Relaxed surfaces of IrPt3Sn4 (P-3m1)

Miller indices refer to the conventional cell with roughly a = 4.1 Å, c = 10.9 Å. A slab's termination, or an adsorbate's site, needn't be the most stable one. Unless it was free, the lattice is the bulk crystal's, which may come from another functional.

A (10-10) slab (3 Ir, 9 Pt and 12 Sn atoms), relaxed in RPBE:
24
Lattice="4.1755 0 0 0 11.1592 0 0 0 23.9629" pbc="T T F"
Sn 0 4.145 7.229
Sn 0 9.831 7.375
Ir 2.088 0.019 8.407
Pt 2.088 2.745 8.427
Pt 2.088 5.56 8.424
Pt 2.088 8.334 8.404
Sn 0 6.955 9.546
Sn 0 1.341 9.597
Sn 2.088 9.854 10.739
Sn 2.088 4.163 10.775
Pt 0 8.38 11.941
Ir 0 0 11.981
Pt 0 2.78 12.022
Pt 0 5.58 11.981
Sn 2.088 1.306 13.224
Sn 2.088 6.997 13.188
Sn 0 4.204 14.417
Sn 0 9.818 14.366
Pt 2.088 5.599 15.539
Pt 2.088 8.414 15.536
Pt 2.088 2.826 15.559
Ir 2.088 11.14 15.556
Sn 0 1.328 16.588
Sn 0 7.014 16.734

A (10-10) slab with H added as an adsorbate (1 H, 6 Ir, 18 Pt and 24 Sn atoms), relaxed in RPBE with the first 28 atoms held:
49
Lattice="8.351 0 0 0 11.1592 0 0 0 23.9629" pbc="T T F"
Sn 0 4.145 5.979
Sn 4.175 4.145 5.979
Sn 0 9.831 6.125
Sn 4.175 9.831 6.125
Ir 2.088 0.019 7.157
Ir 6.263 0.019 7.157
Pt 2.088 2.745 7.177
Pt 6.263 2.745 7.177
Pt 2.088 5.56 7.174
Pt 6.263 5.56 7.174
Pt 2.088 8.334 7.154
Pt 6.263 8.334 7.154
Sn 0 1.341 8.347
Sn 4.175 1.341 8.347
Sn 0 6.955 8.296
Sn 4.175 6.955 8.296
Sn 2.088 4.163 9.525
Sn 6.263 4.163 9.525
Sn 2.088 9.854 9.489
Sn 6.263 9.854 9.489
Ir 0 0 10.731
Ir 4.175 0 10.731
Pt 0 5.58 10.731
Pt 4.175 5.58 10.731
Pt 0 8.38 10.691
Pt 4.175 8.38 10.691
Pt 0 2.78 10.772
Pt 4.175 2.78 10.772
Sn 2.088 6.989 11.937
Sn 6.263 7.014 11.946
Sn 2.088 1.309 11.977
Sn 6.263 1.286 11.984
Sn 4.195 9.825 13.122
Sn 8.332 9.825 13.122
Sn 4.177 4.198 13.165
Sn 8.349 4.198 13.165
Pt 2.088 2.825 14.308
Pt 6.263 2.803 14.283
Pt 2.088 5.589 14.288
Pt 6.263 5.598 14.275
Pt 2.088 8.411 14.283
Ir 2.088 11.129 14.298
Pt 6.263 8.37 14.394
Ir 6.263 11.15 14.457
Sn 0.027 1.355 15.372
Sn 4.148 1.355 15.372
Sn 0.034 6.961 15.519
Sn 4.142 6.961 15.519
H 6.263 9.8 15.534

A (10-10) slab with H added as an adsorbate (1 H, 6 Ir, 18 Pt and 24 Sn atoms), relaxed in RPBE with the first 28 atoms held:
49
Lattice="8.351 0 0 0 11.1592 0 0 0 23.9629" pbc="T T F"
Sn 0 4.145 5.979
Sn 4.175 4.145 5.979
Sn 0 9.831 6.125
Sn 4.175 9.831 6.125
Ir 2.088 0.019 7.157
Ir 6.263 0.019 7.157
Pt 2.088 2.745 7.177
Pt 6.263 2.745 7.177
Pt 2.088 5.56 7.174
Pt 6.263 5.56 7.174
Pt 2.088 8.334 7.154
Pt 6.263 8.334 7.154
Sn 0 1.341 8.347
Sn 4.175 1.341 8.347
Sn 0 6.955 8.296
Sn 4.175 6.955 8.296
Sn 2.088 4.163 9.525
Sn 6.263 4.163 9.525
Sn 2.088 9.854 9.489
Sn 6.263 9.854 9.489
Ir 0 0 10.731
Ir 4.175 0 10.731
Pt 0 5.58 10.731
Pt 4.175 5.58 10.731
Pt 0 8.38 10.691
Pt 4.175 8.38 10.691
Pt 0 2.78 10.772
Pt 4.175 2.78 10.772
Sn 6.263 7 11.936
Sn 2.088 1.326 11.987
Sn 6.263 1.3 11.975
Sn 2.088 6.969 11.956
Sn 0.002 9.818 13.112
Sn 4.173 9.818 13.112
Sn 0.002 4.2 13.168
Sn 4.173 4.2 13.168
Pt 6.263 2.82 14.301
Pt 6.263 5.6 14.287
Pt 2.088 8.403 14.275
Pt 6.263 8.419 14.291
Ir 2.088 11.148 14.293
Ir 6.263 11.137 14.308
Pt 2.088 5.611 14.433
Pt 2.088 2.81 14.472
Sn 4.193 1.287 15.387
Sn 8.333 1.287 15.387
H 2.085 4.217 15.529
Sn 4.202 7.063 15.52
Sn 8.324 7.063 15.52

A (10-10) slab with H added as an adsorbate (1 H, 6 Ir, 18 Pt and 24 Sn atoms), relaxed in RPBE with the first 28 atoms held:
49
Lattice="8.351 0 0 0 11.1592 0 0 0 23.9629" pbc="T T F"
Sn 0 4.145 5.979
Sn 4.175 4.145 5.979
Sn 0 9.831 6.125
Sn 4.175 9.831 6.125
Ir 2.088 0.019 7.157
Ir 6.263 0.019 7.157
Pt 2.088 2.745 7.177
Pt 6.263 2.745 7.177
Pt 2.088 5.56 7.174
Pt 6.263 5.56 7.174
Pt 2.088 8.334 7.154
Pt 6.263 8.334 7.154
Sn 0 1.341 8.347
Sn 4.175 1.341 8.347
Sn 0 6.955 8.296
Sn 4.175 6.955 8.296
Sn 2.088 4.163 9.525
Sn 6.263 4.163 9.525
Sn 2.088 9.854 9.489
Sn 6.263 9.854 9.489
Ir 0 0 10.731
Ir 4.175 0 10.731
Pt 0 5.58 10.731
Pt 4.175 5.58 10.731
Pt 0 8.38 10.691
Pt 4.175 8.38 10.691
Pt 0 2.78 10.772
Pt 4.175 2.78 10.772
Sn 2.089 6.993 11.937
Sn 6.262 6.993 11.937
Sn 2.084 1.309 11.955
Sn 6.267 1.309 11.955
Sn 0 9.782 13.106
Sn 4.175 9.85 13.145
Sn 0 4.196 13.183
Sn 4.175 4.2 13.177
Pt 2.094 2.819 14.279
Pt 6.257 2.819 14.279
Pt 2.088 5.599 14.286
Pt 6.263 5.599 14.286
Pt 2.098 8.411 14.277
Pt 6.253 8.411 14.277
Ir 2.026 11.145 14.275
Ir 6.325 11.145 14.275
Sn 4.175 1.25 15.33
Sn 0 1.38 15.402
Sn 0 7.016 15.495
Sn 4.175 7.011 15.481
H 0 1.635 17.139

A (10-10) slab with S added as an adsorbate (6 Ir, 18 Pt, 1 S and 24 Sn atoms), relaxed in RPBE with the first 28 atoms held:
49
Lattice="8.351 0 0 0 11.1592 0 0 0 23.9629" pbc="T T F"
Sn 0 4.145 5.979
Sn 4.175 4.145 5.979
Sn 0 9.831 6.125
Sn 4.175 9.831 6.125
Ir 2.088 0.019 7.157
Ir 6.263 0.019 7.157
Pt 2.088 2.745 7.177
Pt 6.263 2.745 7.177
Pt 2.088 5.56 7.174
Pt 6.263 5.56 7.174
Pt 2.088 8.334 7.154
Pt 6.263 8.334 7.154
Sn 0 1.341 8.347
Sn 4.175 1.341 8.347
Sn 0 6.955 8.296
Sn 4.175 6.955 8.296
Sn 2.088 4.163 9.525
Sn 6.263 4.163 9.525
Sn 2.088 9.854 9.489
Sn 6.263 9.854 9.489
Ir 0 0 10.731
Ir 4.175 0 10.731
Pt 0 5.58 10.731
Pt 4.175 5.58 10.731
Pt 0 8.38 10.691
Pt 4.175 8.38 10.691
Pt 0 2.78 10.772
Pt 4.175 2.78 10.772
Sn 2.088 6.982 11.948
Sn 6.263 7.004 11.932
Sn 6.263 1.306 11.974
Sn 2.088 1.249 12.05
Sn 0.012 9.853 13.133
Sn 4.167 9.853 13.135
Sn 0.024 4.202 13.155
Sn 4.155 4.201 13.155
Pt 6.266 5.596 14.246
Pt 2.089 2.799 14.317
Pt 6.265 2.853 14.262
Pt 2.09 5.577 14.329
Pt 2.088 8.347 14.276
Pt 6.268 8.419 14.3
Ir 6.267 11.143 14.315
Ir 2.088 11.115 14.63
Sn 4.23 1.41 15.388
Sn 8.299 1.412 15.391
Sn 4.232 6.968 15.562
Sn 8.3 6.968 15.563
S 2.078 9.589 16.325

A (10-10) slab with S added as an adsorbate (6 Ir, 18 Pt, 1 S and 24 Sn atoms), relaxed in RPBE with the first 28 atoms held:
49
Lattice="8.351 0 0 0 11.1592 0 0 0 23.9629" pbc="T T F"
Sn 0 4.145 5.979
Sn 4.175 4.145 5.979
Sn 0 9.831 6.125
Sn 4.175 9.831 6.125
Ir 2.088 0.019 7.157
Ir 6.263 0.019 7.157
Pt 2.088 2.745 7.177
Pt 6.263 2.745 7.177
Pt 2.088 5.56 7.174
Pt 6.263 5.56 7.174
Pt 2.088 8.334 7.154
Pt 6.263 8.334 7.154
Sn 0 1.341 8.347
Sn 4.175 1.341 8.347
Sn 0 6.955 8.296
Sn 4.175 6.955 8.296
Sn 2.088 4.163 9.525
Sn 6.263 4.163 9.525
Sn 2.088 9.854 9.489
Sn 6.263 9.854 9.489
Ir 0 0 10.731
Ir 4.175 0 10.731
Pt 0 5.58 10.731
Pt 4.175 5.58 10.731
Pt 0 8.38 10.691
Pt 4.175 8.38 10.691
Pt 0 2.78 10.772
Pt 4.175 2.78 10.772
Sn 2.102 7.002 11.929
Sn 6.249 7.002 11.929
Sn 2.087 1.283 12.024
Sn 6.264 1.283 12.024
Sn 0 9.743 13.06
Sn 0 4.171 13.151
Sn 4.175 4.203 13.171
Sn 4.175 10.017 13.253
Pt 2.128 2.807 14.344
Pt 6.223 2.807 14.344
Pt 2.067 5.599 14.273
Pt 6.284 5.599 14.273
Pt 2.123 8.413 14.259
Pt 6.228 8.413 14.259
Ir 1.874 0.037 14.437
Ir 6.477 0.037 14.437
Sn 4.175 1.199 15.41
Sn 4.175 7.004 15.432
Sn 0 7.106 15.455
S 0 10.95 15.932
Sn 0 2.317 15.997

A (10-10) slab (6 Ir, 18 Pt and 24 Sn atoms), relaxed in RPBE with the first 28 atoms held:
48
Lattice="8.351 0 0 0 11.1592 0 0 0 23.9629" pbc="T T F"
Sn 0 4.145 5.979
Sn 4.175 4.145 5.979
Sn 0 9.831 6.125
Sn 4.175 9.831 6.125
Ir 2.088 0.019 7.157
Ir 6.263 0.019 7.157
Pt 2.088 2.745 7.177
Pt 6.263 2.745 7.177
Pt 2.088 5.56 7.174
Pt 6.263 5.56 7.174
Pt 2.088 8.334 7.154
Pt 6.263 8.334 7.154
Sn 0 1.341 8.347
Sn 4.175 1.341 8.347
Sn 0 6.955 8.296
Sn 4.175 6.955 8.296
Sn 2.088 4.163 9.525
Sn 6.263 4.163 9.525
Sn 2.088 9.854 9.489
Sn 6.263 9.854 9.489
Ir 0 0 10.731
Ir 4.175 0 10.731
Pt 0 5.58 10.731
Pt 4.175 5.58 10.731
Pt 0 8.38 10.691
Pt 4.175 8.38 10.691
Pt 0 2.78 10.772
Pt 4.175 2.78 10.772
Sn 2.088 6.994 11.943
Sn 6.263 6.994 11.943
Sn 2.088 1.307 11.982
Sn 6.263 1.307 11.982
Sn 0 9.82 13.118
Sn 4.175 9.817 13.117
Sn 0 4.204 13.171
Sn 4.175 4.206 13.17
Pt 2.088 2.829 14.314
Pt 6.263 2.829 14.314
Pt 2.089 5.6 14.298
Pt 6.262 5.6 14.298
Pt 2.088 8.413 14.293
Pt 6.263 8.413 14.293
Ir 2.09 11.136 14.313
Ir 6.261 11.136 14.313
Sn 0 1.329 15.348
Sn 4.175 1.328 15.347
Sn 0 7.016 15.501
Sn 4.175 7.017 15.502
